Relaxed structures: Pa-3 RuS2(100) on R-3m Cs2O(10-14)

2 cells of RuS2(100) on 2 of Cs2O(10-14), with [01-1] along [20-2-1]; the film is strained by +4.6% and +0.9% in the plane and −0.8% along its normal. The learned potential PET-MAD placed the film on the substrate, for up to three pairs of terminations. DFT then relaxed up to 6 Å on each side of the interface, with the rest of the substrate held and the rest of the film rigid, and the same atoms of each slab alone.

The interface (28 Cs, 14 O, 32 Ru and 64 S atoms), relaxed in r2SCAN+rVV10:
138
Lattice="0 8.0178 0 -8.3093 0 0 0 0 56" pbc="T T F"
Cs -6.251 0.737 7.455
Cs -2.096 0.737 7.455
Cs -6.241 4.386 7.762
Cs -2.086 4.386 7.762
O -4.178 2.345 8.13
O -0.023 2.345 8.13
O -6.236 5.192 10.479
O -2.081 5.192 10.479
Cs -4.16 7.126 10.552
Cs -0.005 7.126 10.552
Cs -8.308 3.229 10.713
Cs -4.153 3.229 10.713
Cs -6.232 5.491 13.372
Cs -2.077 5.491 13.372
O -4.155 7.424 13.425
O 0 7.424 13.425
Cs -6.232 1.339 13.479
Cs -2.077 1.339 13.479
O -6.232 1.559 16.308
O -2.077 1.559 16.308
Cs -4.155 7.644 16.255
Cs 0 7.644 16.255
Cs -4.155 3.492 16.362
Cs 0 3.492 16.362
Cs -6.232 1.779 19.138
Cs -2.077 1.779 19.138
O -4.155 3.712 19.191
O 0 3.712 19.191
Cs -6.232 5.645 19.244
Cs -2.077 5.645 19.244
Cs -4.219 7.867 21.839
O -2.054 5.995 21.989
Cs -8.273 7.892 21.963
Cs -4.13 4.005 22.085
Cs -0.052 4.027 22.077
O -6.252 5.878 22.164
O -4.202 0.825 24.325
O -0.095 0.628 24.593
Cs -2.204 6.674 24.78
Cs -6.313 2.424 24.93
Cs -6.247 6.791 25.066
Cs -2.15 2.28 25.366
S -5.274 1.115 27.931
S -1.111 5.13 27.915
S -2.127 0.148 27.987
S -6.269 4.177 27.951
Ru -4.285 3.135 28.592
Ru -0.028 3.202 28.596
Ru -4.181 7.21 28.61
Ru -0.135 7.151 28.591
S -7.218 1.131 29.085
S -2.121 2.057 29.079
S -3.067 5.135 29.076
S -6.275 6.067 29.066
S -4.167 0.009 30.68
S -5.108 3.103 30.667
S -0.009 4.021 30.669
S -0.947 7.107 30.666
Ru -6.248 1.097 31.29
Ru -2.092 1.103 31.295
Ru -6.249 5.109 31.288
Ru -2.088 5.104 31.282
S -0.019 2.182 31.91
S -3.227 3.103 31.918
S -4.174 6.189 31.91
S -7.382 7.111 31.917
S -2.093 0.192 33.461
S -5.32 1.098 33.454
S -6.247 4.2 33.461
S -1.165 5.107 33.454
Ru -4.171 3.1 34.072
Ru -0.014 3.102 34.072
Ru -4.169 7.111 34.072
Ru -0.017 7.109 34.072
S -7.175 1.096 34.689
S -2.09 2.002 34.688
S -3.02 5.105 34.689
S -6.245 6.011 34.688
S -5.097 3.102 36.241
S -0.013 4.007 36.245
S -0.942 7.111 36.241
S -4.168 8.016 36.245
Ru -6.246 1.1 36.859
Ru -2.09 1.098 36.862
Ru -6.244 5.106 36.862
Ru -2.091 5.109 36.859
S -0.018 2.197 37.473
S -3.239 3.105 37.477
S -4.172 6.206 37.473
S -7.394 7.114 37.477
S -2.093 0.192 39.035
S -5.32 1.098 39.027
S -6.247 4.2 39.035
S -1.165 5.107 39.027
Ru -4.171 3.1 39.646
Ru -0.014 3.102 39.646
Ru -4.169 7.111 39.646
Ru -0.017 7.109 39.646
S -7.175 1.096 40.263
S -2.09 2.002 40.262
S -3.02 5.105 40.263
S -6.245 6.011 40.262
S -5.097 3.102 41.815
S -0.013 4.007 41.818
S -0.942 7.111 41.815
S -4.168 8.016 41.818
Ru -6.246 1.1 42.432
Ru -2.09 1.098 42.435
Ru -6.244 5.106 42.435
Ru -2.091 5.109 42.432
S -0.018 2.197 43.047
S -4.172 6.206 43.047
S -3.239 3.105 43.05
S -7.394 7.114 43.05
S -2.095 0.175 44.601
S -5.3 1.1 44.596
S -6.25 4.184 44.601
S -1.146 5.109 44.596
Ru -4.156 3.109 45.217
Ru -0.017 3.095 45.215
Ru -4.172 7.104 45.215
Ru -0.002 7.118 45.217
S -7.185 1.112 45.834
S -2.106 2.017 45.828
S -3.03 5.121 45.834
S -6.26 6.026 45.828
S -4.21 0.048 47.439
S -5.141 3.145 47.43
S -0.055 4.057 47.439
S -0.986 7.154 47.43
Ru -6.366 1.134 47.891
Ru -2.119 1.208 47.887
Ru -2.211 5.143 47.891
Ru -6.274 5.217 47.887
S -0.058 2.191 48.547
S -4.213 6.2 48.547
S -3.235 3.142 48.556
S -7.39 7.151 48.556

The strained slab of Pa-3 RuS2(100) alone (32 Ru and 64 S atoms), relaxed in r2SCAN+rVV10:
96
Lattice="0 8.0178 0 -8.3093 0 0 0 0 34.56" pbc="T T F"
S -2.141 0.158 6.977
S -5.309 1.11 6.963
S -6.295 4.168 6.977
S -1.155 5.118 6.963
Ru -4.32 3.122 7.631
Ru -0.053 3.204 7.637
Ru -0.165 7.13 7.631
Ru -4.208 7.213 7.637
S -7.234 1.121 8.11
S -2.144 2.035 8.101
S -3.08 5.13 8.11
S -6.299 6.044 8.101
S -5.122 3.091 9.692
S -0.024 4.001 9.698
S -0.968 7.099 9.692
S -4.179 8.01 9.699
Ru -6.262 1.081 10.317
Ru -2.104 1.09 10.319
Ru -6.258 5.099 10.32
Ru -2.107 5.089 10.317
S -0.034 2.169 10.939
S -3.244 3.09 10.946
S -4.188 6.178 10.939
S -7.398 7.1 10.946
S -2.104 0.177 12.49
S -5.331 1.084 12.482
S -6.258 4.186 12.49
S -1.176 5.093 12.482
Ru -4.183 3.086 13.101
Ru -0.025 3.088 13.101
Ru -4.18 7.096 13.101
Ru -0.028 7.094 13.101
S -7.186 1.081 13.718
S -2.101 1.988 13.717
S -3.031 5.09 13.718
S -6.256 5.997 13.717
S -5.108 3.088 15.27
S -0.024 3.993 15.273
S -0.954 7.097 15.27
S -4.179 8.002 15.273
Ru -6.257 1.085 15.887
Ru -2.101 1.083 15.89
Ru -6.255 5.092 15.89
Ru -2.102 5.094 15.887
S -0.029 2.183 16.502
S -3.25 3.09 16.505
S -4.183 6.192 16.502
S -7.405 7.099 16.505
S -2.104 0.177 18.063
S -5.331 1.084 18.056
S -6.258 4.186 18.063
S -1.176 5.093 18.056
Ru -4.183 3.086 18.674
Ru -0.025 3.088 18.674
Ru -4.18 7.096 18.674
Ru -0.028 7.094 18.674
S -7.186 1.081 19.291
S -2.101 1.988 19.291
S -3.031 5.09 19.291
S -6.256 5.997 19.291
S -5.108 3.088 20.843
S -0.024 3.993 20.847
S -0.954 7.097 20.843
S -4.179 8.002 20.847
Ru -6.257 1.085 21.461
Ru -2.101 1.083 21.464
Ru -6.255 5.092 21.464
Ru -2.102 5.094 21.461
S -0.029 2.183 22.075
S -3.25 3.09 22.078
S -4.183 6.192 22.075
S -7.405 7.099 22.078
S -2.107 0.161 23.63
S -5.311 1.085 23.625
S -6.261 4.17 23.63
S -1.157 5.094 23.625
Ru -4.167 3.095 24.245
Ru -0.028 3.081 24.243
Ru -4.183 7.089 24.243
Ru -0.013 7.104 24.245
S -7.196 1.098 24.862
S -2.117 2.003 24.856
S -3.041 5.107 24.862
S -6.271 6.012 24.856
S -4.221 0.033 26.467
S -5.152 3.13 26.459
S -0.066 4.042 26.467
S -0.997 7.139 26.459
Ru -6.377 1.119 26.919
Ru -2.13 1.194 26.916
Ru -2.222 5.128 26.919
Ru -6.285 5.202 26.916
S -0.069 2.176 27.576
S -3.246 3.127 27.584
S -4.224 6.185 27.576
S -7.401 7.136 27.584
